Relaxed structures from a DFT study of Ru(EtCp)2 adsorbed on Al-terminated RuAl(100)

They can include metastable forms and reference structures, such as a clean host or a free molecule. Learned potentials proposed many of the starting structures, and made any amorphous part.

A slab (Al72C14H18Ru55), relaxed in rev-vdW-DF2 with the first 72 atoms held:
159
Lattice="12.6974 0 0 0 12.6974 0 0 0 30" pbc="T T F"
Al 0 0 6
Al 4.233 0 6
Al 8.465 0 6
Al 2.116 2.116 6
Al 6.349 2.116 6
Al 10.581 2.116 6
Al 0 4.233 6
Al 4.233 4.233 6
Al 8.465 4.233 6
Al 2.116 6.349 6
Al 6.349 6.349 6
Al 10.581 6.349 6
Al 0 8.465 6
Al 4.233 8.465 6
Al 8.465 8.465 6
Al 2.116 10.581 6
Al 6.349 10.581 6
Al 10.581 10.581 6
Ru 2.116 0 7.496
Ru 6.349 0 7.496
Ru 10.581 0 7.496
Ru 0 2.116 7.496
Ru 4.233 2.116 7.496
Ru 8.465 2.116 7.496
Ru 2.116 4.233 7.496
Ru 6.349 4.233 7.496
Ru 10.581 4.233 7.496
Ru 0 6.349 7.496
Ru 4.233 6.349 7.496
Ru 8.465 6.349 7.496
Ru 2.116 8.465 7.496
Ru 6.349 8.465 7.496
Ru 10.581 8.465 7.496
Ru 0 10.581 7.496
Ru 4.233 10.581 7.496
Ru 8.465 10.581 7.496
Al 0 0 8.993
Al 4.233 0 8.993
Al 8.465 0 8.993
Al 2.116 2.116 8.993
Al 6.349 2.116 8.993
Al 10.581 2.116 8.993
Al 0 4.233 8.993
Al 4.233 4.233 8.993
Al 8.465 4.233 8.993
Al 2.116 6.349 8.993
Al 6.349 6.349 8.993
Al 10.581 6.349 8.993
Al 0 8.465 8.993
Al 4.233 8.465 8.993
Al 8.465 8.465 8.993
Al 2.116 10.581 8.993
Al 6.349 10.581 8.993
Al 10.581 10.581 8.993
Ru 2.116 0 10.489
Ru 6.349 0 10.489
Ru 10.581 0 10.489
Ru 0 2.116 10.489
Ru 4.233 2.116 10.489
Ru 8.465 2.116 10.489
Ru 2.116 4.233 10.489
Ru 6.349 4.233 10.489
Ru 10.581 4.233 10.489
Ru 0 6.349 10.489
Ru 4.233 6.349 10.489
Ru 8.465 6.349 10.489
Ru 2.116 8.465 10.489
Ru 6.349 8.465 10.489
Ru 10.581 8.465 10.489
Ru 0 10.581 10.489
Ru 4.233 10.581 10.489
Ru 8.465 10.581 10.489
Al -0.001 0.001 11.955
Al 4.234 0.001 11.953
Al 8.464 -0.001 11.956
Al 2.115 2.117 11.954
Al 6.349 2.114 11.956
Al 10.582 2.116 11.956
Al -0.001 4.232 11.955
Al 4.232 4.234 11.954
Al 8.466 4.232 11.955
Al 6.348 6.348 11.952
Al 10.582 6.349 11.955
Al 2.116 6.35 11.956
Al 0.002 8.465 11.958
Al 4.231 8.463 11.954
Al 8.467 8.466 11.955
Al 2.114 10.579 11.954
Al 6.35 10.583 11.954
Al 10.58 10.581 11.956
Ru 2.114 0.002 13.527
Ru 10.581 0 13.532
Ru -0.001 2.116 13.535
Ru 4.232 2.117 13.531
Ru 8.465 2.116 13.532
Ru 2.115 4.232 13.529
Ru 6.349 4.231 13.531
Ru 10.582 4.232 13.534
Ru -0.001 6.349 13.531
Ru 8.467 6.349 13.529
Ru 4.232 6.352 13.535
Ru 2.122 8.465 13.54
Ru 6.349 8.468 13.524
Ru 10.581 8.465 13.538
Ru 4.233 10.58 13.519
Ru 8.464 10.581 13.534
Ru 12.696 10.582 13.532
Ru 6.349 12.695 13.539
Al 0 -0.001 14.78
Al 2.117 2.117 14.78
Al 6.348 2.116 14.78
Al 10.58 2.116 14.78
Al 0.001 4.233 14.78
Al 4.232 4.235 14.774
Al 8.464 4.233 14.779
Al 2.116 6.347 14.779
Al 10.58 6.348 14.781
Al 6.35 6.355 14.763
Al 0.004 8.466 14.781
Al 4.247 8.47 14.791
Al 8.456 8.464 14.781
Al 2.12 10.584 14.773
Al 6.345 10.573 14.784
Al 10.578 10.582 14.781
Al 4.23 12.693 14.771
Al 8.466 12.696 14.782
H 6.203 6.013 17.242
H 4.209 10.872 17.445
H 3.521 8.249 17.566
H 3.752 5.855 17.741
C 4.521 8.653 17.73
C 4.874 10.05 17.7
C 6.269 10.157 18.027
C 5.69 7.896 18.111
H 6.843 11.08 18.082
C 5.808 6.405 18.209
C 6.763 8.834 18.284
C 4.504 5.682 18.528
H 4.665 4.596 18.597
H 7.786 8.578 18.553
H 2.134 10.406 18.788
H 6.584 6.156 18.953
H 4.085 6.036 19.483
H 0.908 11.492 19.487
Ru 5.159 9.295 19.711
C 1.655 10.722 19.726
H 1.116 9.854 20.135
H 3.167 12.162 20.302
C 2.691 11.258 20.715
H 2.74 8.276 21.002
C 3.769 10.279 21.084
C 3.638 8.852 21.209
C 5.119 10.608 21.454
H 5.54 11.612 21.469
C 4.892 8.312 21.647
H 2.177 11.579 21.64
H 5.105 7.263 21.838
C 5.811 9.4 21.798
H 6.846 9.325 22.123

A slab (Al72C14H18Ru55), relaxed in rev-vdW-DF2 with the first 72 atoms held:
159
Lattice="12.6974 0 0 0 12.6974 0 0 0 30" pbc="T T F"
Al 0 0 6
Al 4.233 0 6
Al 8.465 0 6
Al 2.116 2.116 6
Al 6.349 2.116 6
Al 10.581 2.116 6
Al 0 4.233 6
Al 4.233 4.233 6
Al 8.465 4.233 6
Al 2.116 6.349 6
Al 6.349 6.349 6
Al 10.581 6.349 6
Al 0 8.465 6
Al 4.233 8.465 6
Al 8.465 8.465 6
Al 2.116 10.581 6
Al 6.349 10.581 6
Al 10.581 10.581 6
Ru 2.116 0 7.496
Ru 6.349 0 7.496
Ru 10.581 0 7.496
Ru 0 2.116 7.496
Ru 4.233 2.116 7.496
Ru 8.465 2.116 7.496
Ru 2.116 4.233 7.496
Ru 6.349 4.233 7.496
Ru 10.581 4.233 7.496
Ru 0 6.349 7.496
Ru 4.233 6.349 7.496
Ru 8.465 6.349 7.496
Ru 2.116 8.465 7.496
Ru 6.349 8.465 7.496
Ru 10.581 8.465 7.496
Ru 0 10.581 7.496
Ru 4.233 10.581 7.496
Ru 8.465 10.581 7.496
Al 0 0 8.993
Al 4.233 0 8.993
Al 8.465 0 8.993
Al 2.116 2.116 8.993
Al 6.349 2.116 8.993
Al 10.581 2.116 8.993
Al 0 4.233 8.993
Al 4.233 4.233 8.993
Al 8.465 4.233 8.993
Al 2.116 6.349 8.993
Al 6.349 6.349 8.993
Al 10.581 6.349 8.993
Al 0 8.465 8.993
Al 4.233 8.465 8.993
Al 8.465 8.465 8.993
Al 2.116 10.581 8.993
Al 6.349 10.581 8.993
Al 10.581 10.581 8.993
Ru 2.116 0 10.489
Ru 6.349 0 10.489
Ru 10.581 0 10.489
Ru 0 2.116 10.489
Ru 4.233 2.116 10.489
Ru 8.465 2.116 10.489
Ru 2.116 4.233 10.489
Ru 6.349 4.233 10.489
Ru 10.581 4.233 10.489
Ru 0 6.349 10.489
Ru 4.233 6.349 10.489
Ru 8.465 6.349 10.489
Ru 2.116 8.465 10.489
Ru 6.349 8.465 10.489
Ru 10.581 8.465 10.489
Ru 0 10.581 10.489
Ru 4.233 10.581 10.489
Ru 8.465 10.581 10.489
Al 8.466 0 11.954
Al 12.696 0.002 11.955
Al 2.114 2.118 11.954
Al 6.349 2.117 11.954
Al 10.583 2.116 11.956
Al 0 4.231 11.958
Al 4.233 4.234 11.955
Al 8.464 4.233 11.955
Al 6.349 6.348 11.955
Al 10.582 6.348 11.955
Al 2.116 6.35 11.956
Al 0.001 8.463 11.955
Al 4.232 8.465 11.956
Al 8.464 8.464 11.955
Al 2.118 10.58 11.954
Al 6.347 10.581 11.956
Al 10.581 10.582 11.952
Al 4.233 12.696 11.954
Ru 2.114 -0.001 13.52
Ru 6.349 0.001 13.532
Ru 10.584 0.001 13.535
Ru 0 2.111 13.541
Ru 4.234 2.118 13.527
Ru 8.464 2.117 13.529
Ru 2.117 4.235 13.531
Ru 6.349 4.233 13.535
Ru 10.581 4.234 13.531
Ru 0 6.348 13.539
Ru 4.233 6.349 13.533
Ru 8.465 6.348 13.534
Ru 2.116 8.466 13.534
Ru 6.348 8.465 13.532
Ru 10.581 8.463 13.528
Ru 0.003 10.582 13.525
Ru 4.23 10.581 13.538
Ru 8.463 10.581 13.53
Al 4.227 0.002 14.772
Al 8.467 0 14.773
Al 2.119 2.114 14.772
Al 6.349 2.116 14.779
Al 10.579 2.118 14.779
Al 0.001 4.227 14.782
Al 4.231 4.232 14.78
Al 8.466 4.231 14.78
Al 6.348 6.35 14.78
Al 2.118 6.352 14.781
Al 10.58 6.35 14.781
Al -0.001 8.474 14.781
Al 4.231 8.464 14.782
Al 8.466 8.466 14.778
Al 2.109 10.585 14.785
Al 6.349 10.581 14.78
Al 10.587 10.58 14.761
Al 0.004 12.683 14.794
H 10.256 10.573 17.23
H 2.262 0.228 17.474
H 12.29 0.727 17.561
H 9.916 0.318 17.661
C 1.485 12.204 17.717
C 0.067 12.458 17.732
C 1.686 10.817 18.035
H 2.647 10.309 18.096
C 12.087 11.239 18.107
C 10.608 11.018 18.191
C 0.4 10.231 18.28
H 0.213 9.191 18.541
H 8.716 12.036 18.53
C 9.788 12.274 18.467
H 0.771 2.407 18.861
H 10.404 10.244 18.95
H 10.098 0.048 19.412
H 0.256 3.928 19.633
Ru 0.732 11.854 19.719
C 0.712 2.945 19.819
H 1.74 3.117 20.168
H 11.552 2.053 20.491
C 12.593 2.153 20.842
H 2.663 0.999 20.929
C 0.43 0.783 21.149
C 1.809 0.374 21.177
C 12.343 12.341 21.547
C 1.87 11.697 21.581
H 11.26 12.326 21.644
H 2.774 11.105 21.696
H 12.541 2.727 21.786
C 0.53 11.245 21.812
H 0.237 10.25 22.137

A slab (Al72C14H18Ru55), relaxed in rev-vdW-DF2 with the first 72 atoms held:
159
Lattice="12.6974 0 0 0 12.6974 0 0 0 30" pbc="T T F"
Al 0 0 6
Al 4.233 0 6
Al 8.465 0 6
Al 2.116 2.116 6
Al 6.349 2.116 6
Al 10.581 2.116 6
Al 0 4.233 6
Al 4.233 4.233 6
Al 8.465 4.233 6
Al 2.116 6.349 6
Al 6.349 6.349 6
Al 10.581 6.349 6
Al 0 8.465 6
Al 4.233 8.465 6
Al 8.465 8.465 6
Al 2.116 10.581 6
Al 6.349 10.581 6
Al 10.581 10.581 6
Ru 2.116 0 7.496
Ru 6.349 0 7.496
Ru 10.581 0 7.496
Ru 0 2.116 7.496
Ru 4.233 2.116 7.496
Ru 8.465 2.116 7.496
Ru 2.116 4.233 7.496
Ru 6.349 4.233 7.496
Ru 10.581 4.233 7.496
Ru 0 6.349 7.496
Ru 4.233 6.349 7.496
Ru 8.465 6.349 7.496
Ru 2.116 8.465 7.496
Ru 6.349 8.465 7.496
Ru 10.581 8.465 7.496
Ru 0 10.581 7.496
Ru 4.233 10.581 7.496
Ru 8.465 10.581 7.496
Al 0 0 8.993
Al 4.233 0 8.993
Al 8.465 0 8.993
Al 2.116 2.116 8.993
Al 6.349 2.116 8.993
Al 10.581 2.116 8.993
Al 0 4.233 8.993
Al 4.233 4.233 8.993
Al 8.465 4.233 8.993
Al 2.116 6.349 8.993
Al 6.349 6.349 8.993
Al 10.581 6.349 8.993
Al 0 8.465 8.993
Al 4.233 8.465 8.993
Al 8.465 8.465 8.993
Al 2.116 10.581 8.993
Al 6.349 10.581 8.993
Al 10.581 10.581 8.993
Ru 2.116 0 10.489
Ru 6.349 0 10.489
Ru 10.581 0 10.489
Ru 0 2.116 10.489
Ru 4.233 2.116 10.489
Ru 8.465 2.116 10.489
Ru 2.116 4.233 10.489
Ru 6.349 4.233 10.489
Ru 10.581 4.233 10.489
Ru 0 6.349 10.489
Ru 4.233 6.349 10.489
Ru 8.465 6.349 10.489
Ru 2.116 8.465 10.489
Ru 6.349 8.465 10.489
Ru 10.581 8.465 10.489
Ru 0 10.581 10.489
Ru 4.233 10.581 10.489
Ru 8.465 10.581 10.489
Al 0 0.002 11.955
Al 4.231 -0.001 11.953
Al 8.465 0 11.955
Al 2.114 2.116 11.955
Al 6.35 2.117 11.953
Al 10.584 2.116 11.957
Al 0 4.23 11.955
Al 4.233 4.234 11.954
Al 8.464 4.232 11.955
Al 2.117 6.349 11.956
Al 6.348 6.35 11.956
Al 10.58 6.35 11.955
Al 0 8.464 11.954
Al 4.232 8.464 11.957
Al 8.465 8.465 11.956
Al 2.117 10.581 11.956
Al 6.349 10.58 11.955
Al 10.58 10.58 11.955
Ru 2.114 0.003 13.529
Ru 10.58 -0.001 13.53
Ru 0.005 2.116 13.542
Ru 4.229 2.118 13.523
Ru 8.466 2.116 13.537
Ru 2.116 4.229 13.526
Ru 6.348 4.234 13.531
Ru 10.58 4.233 13.53
Ru 4.233 6.346 13.537
Ru 8.465 6.349 13.534
Ru 12.696 6.35 13.527
Ru 2.115 8.466 13.537
Ru 6.348 8.465 13.535
Ru 10.581 8.465 13.536
Ru 4.232 10.581 13.533
Ru 8.465 10.58 13.533
Ru 12.696 10.579 13.526
Ru 6.349 12.696 13.527
Al 4.231 0.007 14.767
Al 8.463 -0.001 14.78
Al 2.129 2.119 14.801
Al 6.34 2.117 14.767
Al 10.586 2.116 14.781
Al 0.002 4.235 14.774
Al 4.23 4.224 14.782
Al 8.463 4.232 14.78
Al 2.114 6.341 14.776
Al 6.349 6.347 14.782
Al 10.582 6.347 14.779
Al -0.001 8.465 14.78
Al 4.232 8.464 14.781
Al 8.464 8.465 14.78
Al 2.114 10.59 14.779
Al 6.348 10.584 14.78
Al 10.582 10.582 14.78
Al 0.001 12.692 14.777
H 6.386 1.56 17.35
H 1.124 1.816 17.424
C 2.161 2.091 17.617
H 3.204 0.098 17.732
H 2.071 4.343 17.747
C 3.263 1.182 17.815
C 2.653 3.429 17.832
H 5.488 12.009 17.957
C 4.439 1.95 18.125
C 4.054 3.337 18.124
C 5.835 1.436 18.31
H 4.721 4.175 18.318
C 5.92 12.668 18.727
H 6.966 12.362 18.869
H 0.442 0.072 18.994
H 6.362 2.078 19.035
Ru 2.903 2.275 19.661
H 11.565 12.372 19.725
H 5.375 12.496 19.667
C 12.605 12.651 19.947
H 12.122 2.047 20.233
H 0.367 11.811 20.487
C 12.656 1.244 20.767
C 1.341 1.727 21.095
H 1.059 3.955 21.204
C 2.512 0.926 21.333
C 1.722 3.098 21.302
H 2.566 12.539 21.263
H 12.106 1.092 21.715
C 3.6 1.795 21.675
C 3.109 3.142 21.657
H 4.614 1.487 21.918
H 3.683 4.038 21.88

A slab (Al72C14H18Ru55), relaxed in rev-vdW-DF2 with the first 72 atoms held:
159
Lattice="12.6974 0 0 0 12.6974 0 0 0 30" pbc="T T F"
Al 0 0 6
Al 4.233 0 6
Al 8.465 0 6
Al 2.116 2.116 6
Al 6.349 2.116 6
Al 10.581 2.116 6
Al 0 4.233 6
Al 4.233 4.233 6
Al 8.465 4.233 6
Al 2.116 6.349 6
Al 6.349 6.349 6
Al 10.581 6.349 6
Al 0 8.465 6
Al 4.233 8.465 6
Al 8.465 8.465 6
Al 2.116 10.581 6
Al 6.349 10.581 6
Al 10.581 10.581 6
Ru 2.116 0 7.496
Ru 6.349 0 7.496
Ru 10.581 0 7.496
Ru 0 2.116 7.496
Ru 4.233 2.116 7.496
Ru 8.465 2.116 7.496
Ru 2.116 4.233 7.496
Ru 6.349 4.233 7.496
Ru 10.581 4.233 7.496
Ru 0 6.349 7.496
Ru 4.233 6.349 7.496
Ru 8.465 6.349 7.496
Ru 2.116 8.465 7.496
Ru 6.349 8.465 7.496
Ru 10.581 8.465 7.496
Ru 0 10.581 7.496
Ru 4.233 10.581 7.496
Ru 8.465 10.581 7.496
Al 0 0 8.993
Al 4.233 0 8.993
Al 8.465 0 8.993
Al 2.116 2.116 8.993
Al 6.349 2.116 8.993
Al 10.581 2.116 8.993
Al 0 4.233 8.993
Al 4.233 4.233 8.993
Al 8.465 4.233 8.993
Al 2.116 6.349 8.993
Al 6.349 6.349 8.993
Al 10.581 6.349 8.993
Al 0 8.465 8.993
Al 4.233 8.465 8.993
Al 8.465 8.465 8.993
Al 2.116 10.581 8.993
Al 6.349 10.581 8.993
Al 10.581 10.581 8.993
Ru 2.116 0 10.489
Ru 6.349 0 10.489
Ru 10.581 0 10.489
Ru 0 2.116 10.489
Ru 4.233 2.116 10.489
Ru 8.465 2.116 10.489
Ru 2.116 4.233 10.489
Ru 6.349 4.233 10.489
Ru 10.581 4.233 10.489
Ru 0 6.349 10.489
Ru 4.233 6.349 10.489
Ru 8.465 6.349 10.489
Ru 2.116 8.465 10.489
Ru 6.349 8.465 10.489
Ru 10.581 8.465 10.489
Ru 0 10.581 10.489
Ru 4.233 10.581 10.489
Ru 8.465 10.581 10.489
Al 4.234 0.002 11.954
Al 8.463 0 11.956
Al 2.118 2.118 11.953
Al 6.348 2.116 11.956
Al 10.58 2.117 11.954
Al -0.001 4.233 11.954
Al 4.233 4.231 11.956
Al 8.465 4.233 11.955
Al 6.349 6.348 11.955
Al 10.581 6.348 11.955
Al 2.116 6.351 11.955
Al 0 8.466 11.956
Al 4.231 8.465 11.953
Al 8.466 8.465 11.955
Al 2.115 10.579 11.955
Al 6.35 10.583 11.955
Al 10.583 10.581 11.957
Al 12.695 12.696 11.954
Ru 6.347 0 13.534
Ru 10.579 0.001 13.532
Ru 4.233 2.114 13.538
Ru 8.465 2.117 13.532
Ru 12.696 2.118 13.527
Ru 2.116 4.233 13.531
Ru 6.349 4.232 13.531
Ru 10.581 4.233 13.535
Ru -0.001 6.349 13.53
Ru 4.233 6.347 13.531
Ru 8.466 6.349 13.534
Ru 2.115 8.469 13.536
Ru 6.351 8.465 13.527
Ru 10.58 8.465 13.532
Ru 0.005 10.582 13.54
Ru 4.231 10.585 13.526
Ru 8.465 10.581 13.537
Ru 2.117 12.696 13.518
Al 0.004 0.003 14.771
Al 8.461 0.001 14.781
Al 2.114 2.111 14.77
Al 6.35 2.115 14.781
Al 10.581 2.116 14.779
Al 0.001 4.233 14.779
Al 4.232 4.232 14.78
Al 8.464 4.232 14.779
Al 6.348 6.35 14.778
Al 10.582 6.35 14.78
Al 2.116 6.351 14.775
Al -0.001 8.464 14.781
Al 4.234 8.471 14.762
Al 8.463 8.465 14.781
Al 2.129 10.587 14.793
Al 6.341 10.581 14.779
Al 10.585 10.582 14.781
Al 4.227 12.691 14.787
H 4.284 8.259 17.216
H 1.86 0.231 17.499
H 1.862 7.887 17.731
H 1.405 10.256 17.651
C 2.604 12.166 17.716
C 2.372 10.746 17.768
H 4.5 0.664 17.977
C 4.004 12.392 17.953
C 3.619 10.092 18.088
C 3.864 8.617 18.186
C 4.62 11.117 18.189
H 5.676 10.949 18.397
C 2.629 7.785 18.516
H 2.885 6.718 18.589
H 4.666 8.435 18.921
H 12.475 11.481 19.061
H 2.185 8.104 19.47
Ru 3.078 11.455 19.709
H 11.008 10.968 19.931
C 11.998 11.431 20.05
H 11.842 12.462 20.399
H 0.241 9.585 20.686
H 1.306 0.705 20.999
C 0.159 10.63 21.03
C 1.542 11.173 21.242
C 1.947 12.553 21.222
C 3.344 12.624 21.539
H 3.939 0.834 21.602
C 2.707 10.399 21.581
H 2.733 9.316 21.693
C 3.815 11.289 21.764
H 12.344 10.586 22.009
H 4.829 11.005 22.03
